Relaxed point defects in LaBiMgTiO6 (R3)

Each is one defect in a periodic cell, named by the atoms that it adds and removes. Nearby atoms may have rearranged, and its site needn't be the most stable one. Unless it was free, the lattice is the bulk crystal's, which may come from another functional.

One interstitial Li atom (Bi6La6LiMg6O36Ti6, charge +1), loosely relaxed in r2SCAN:
61
Lattice="2.8079 1.6212 -9.1208 -2.8079 8.1058 -4.5604 5.6159 6.4846 4.5604" pbc="T T T"
O 0.298 8.089 -11.924
O 1.277 10.886 -11.872
Mg -0.012 9.746 -10.652
O 2.385 6.608 -9.694
O 1.652 9.121 -9.687
O 4.52 14.137 -9.746
La 2.805 11.118 -9.487
Li 3.121 13.67 -8.721
Ti 2.792 8.069 -8.288
Ti 5.633 12.962 -8.305
O 3.967 12.493 -7.532
O 0.344 4.878 -7.364
O 3.993 6.955 -7.399
O 1.234 7.607 -7.351
O 3.164 9.69 -7.393
Bi 2.818 4.859 -6.808
Bi 0.016 9.738 -6.802
Bi 5.613 9.756 -6.814
Mg 5.601 6.549 -6.27
Mg 0.003 6.502 -6.072
Mg 2.812 11.401 -6.144
O 5.189 8.249 -5.156
O 4.544 10.889 -5.166
O 2.433 3.396 -5.1
O 4.4 5.23 -5.124
O 1.758 5.963 -5.123
O -0.409 8.256 -5.107
O 1.519 10.116 -5.142
O 7.106 10.107 -5.113
O 2.421 13.173 -5.118
O 4.287 15.072 -5.052
La 2.804 8.133 -4.816
La 5.609 13.025 -4.787
Ti 0.011 9.753 -3.751
Ti 2.842 4.871 -3.723
Ti 5.611 9.776 -3.741
O 0.421 11.365 -2.868
O 0.351 1.631 -2.754
O 1.246 4.412 -2.788
O 3.185 6.465 -2.769
O 1.178 8.632 -2.78
O 4.043 9.228 -2.847
O 3.967 3.754 -2.747
O 6.809 8.697 -2.749
O 3.981 13.521 -2.733
Bi -0.013 6.439 -2.272
Bi 2.801 11.353 -2.273
Bi 5.572 6.701 -2.069
Mg 2.781 8.14 -1.551
Mg -0.004 3.239 -1.501
O 1.732 2.734 -0.565
O 1.449 6.903 -0.597
O 2.379 9.892 -0.61
O 4.497 7.694 -0.526
O 4.3 11.75 -0.541
La 2.813 4.873 -0.337
La 5.653 9.8 -0.21
Ti 5.615 6.513 0.908
O 4.008 6.052 1.708
O 3.99 10.267 1.786
La 5.633 6.508 4.332

One interstitial Li atom (Bi6La6LiMg6O36Ti6, charge -1), loosely relaxed in r2SCAN:
61
Lattice="2.8079 1.6212 -9.1208 -2.8079 8.1058 -4.5604 5.6159 6.4846 4.5604" pbc="T T T"
O 0.415 8.07 -11.902
O 1.239 10.865 -11.9
Mg 0.007 9.632 -10.613
O 2.463 6.599 -9.673
O 1.791 9.207 -9.666
O 4.465 14.156 -9.599
La 2.818 11.394 -9.321
La 0.199 6.345 -9.15
Ti 2.897 8.088 -8.269
Ti 5.631 12.981 -8.29
O 4.045 6.922 -7.405
O 4.146 12.274 -7.364
O 0.386 4.766 -7.263
O 1.324 7.549 -7.286
O 3.181 9.642 -7.283
O 1.19 11.831 -7.291
Bi 5.638 9.8 -6.869
Bi 2.755 4.774 -6.795
Bi -0.027 9.689 -6.81
Mg 5.623 6.511 -6.164
Li 3.746 13.54 -6.114
Mg -0.01 6.458 -6.023
Mg 2.808 11.258 -6.04
O 5.174 8.318 -5.327
O 2.446 3.333 -5.085
O 4.301 5.321 -5.052
O 1.692 5.896 -5.08
O -0.39 8.217 -5.084
O 1.508 10.055 -5.084
O 7.117 10.141 -5.134
O 4.569 10.834 -5.094
O 4.499 14.809 -4.959
La 2.735 8.067 -4.855
O 2.48 12.939 -4.92
Ti 5.518 9.599 -3.771
Ti 2.8 4.829 -3.695
Ti -0.004 9.726 -3.706
Bi 5.305 6.992 -2.854
O 0.414 1.608 -2.841
O 1.258 4.343 -2.779
O 1.145 8.581 -2.76
O 6.926 8.665 -2.779
O 3.855 9.468 -2.784
O 0.359 11.315 -2.771
O 3.041 6.457 -2.749
O 4.016 13.516 -2.665
Bi 2.801 11.407 -2.29
Bi 0.009 6.49 -2.227
Mg 0.038 3.225 -1.556
Mg 2.762 8.174 -1.509
O 4.634 7.629 -0.729
O 1.758 2.702 -0.577
O 2.339 9.919 -0.584
O 4.265 11.75 -0.554
O 1.546 6.885 -0.504
La 2.918 4.881 -0.279
La 5.611 9.776 -0.265
Ti 5.716 6.445 0.738
O 4.054 6.069 1.688
O 4.105 10.277 1.703
La 5.628 6.498 4.266

One interstitial Li atom (Bi6La6LiMg6O36Ti6, atomic moments summing to 0.9 μB), loosely relaxed in r2SCAN:
61
Lattice="2.8079 1.6212 -9.1208 -2.8079 8.1058 -4.5604 5.6159 6.4846 4.5604" pbc="T T T"
O 0.38 8.059 -11.903
O 1.231 10.855 -11.905
Mg -0.019 9.655 -10.632
O 2.499 6.598 -9.664
O 1.759 9.183 -9.661
O 4.521 14.114 -9.674
La 2.823 11.368 -9.332
La 0.238 6.469 -9.186
Ti 2.907 8.113 -8.268
Ti 5.631 12.952 -8.284
O 4.077 12.34 -7.411
O 0.382 4.841 -7.322
O 4.034 6.957 -7.344
O 1.322 7.581 -7.291
O 3.197 9.661 -7.279
O 1.17 11.832 -7.294
Bi 5.68 9.756 -6.86
Bi 2.84 4.818 -6.788
Bi -0.032 9.701 -6.809
Mg 5.633 6.511 -6.138
Mg 2.803 11.275 -6.051
Li 3.771 13.527 -6.081
Mg -0.009 6.462 -6.022
O 5.204 8.298 -5.199
O 2.426 3.337 -5.102
O 4.314 5.278 -5.074
O 1.711 5.903 -5.111
O -0.388 8.217 -5.084
O 1.505 10.063 -5.094
O 7.134 10.138 -5.116
O 4.6 10.892 -5.1
O 4.462 14.849 -4.964
La 2.74 8.07 -4.87
O 2.46 12.956 -4.942
Ti 5.582 9.793 -3.787
Ti 2.773 4.806 -3.713
Ti -0.004 9.724 -3.71
O 0.378 1.6 -2.832
O 1.224 4.336 -2.807
O 3.017 6.441 -2.761
Bi 5.248 6.932 -2.815
O 1.16 8.602 -2.758
O 6.805 8.647 -2.782
O 4.013 9.298 -2.811
O 0.362 11.328 -2.788
O 3.985 13.498 -2.657
Bi 2.807 11.401 -2.262
Bi 0.016 6.498 -2.228
Mg 0.038 3.227 -1.549
Mg 2.761 8.148 -1.515
O 4.6 7.58 -0.719
O 1.752 2.704 -0.575
O 2.379 9.885 -0.582
O 1.536 6.894 -0.501
O 4.299 11.71 -0.548
La 2.904 4.871 -0.276
La 5.612 9.717 -0.26
Ti 5.695 6.436 0.75
O 4.034 6.069 1.712
O 4.055 10.245 1.751
La 5.639 6.488 4.277
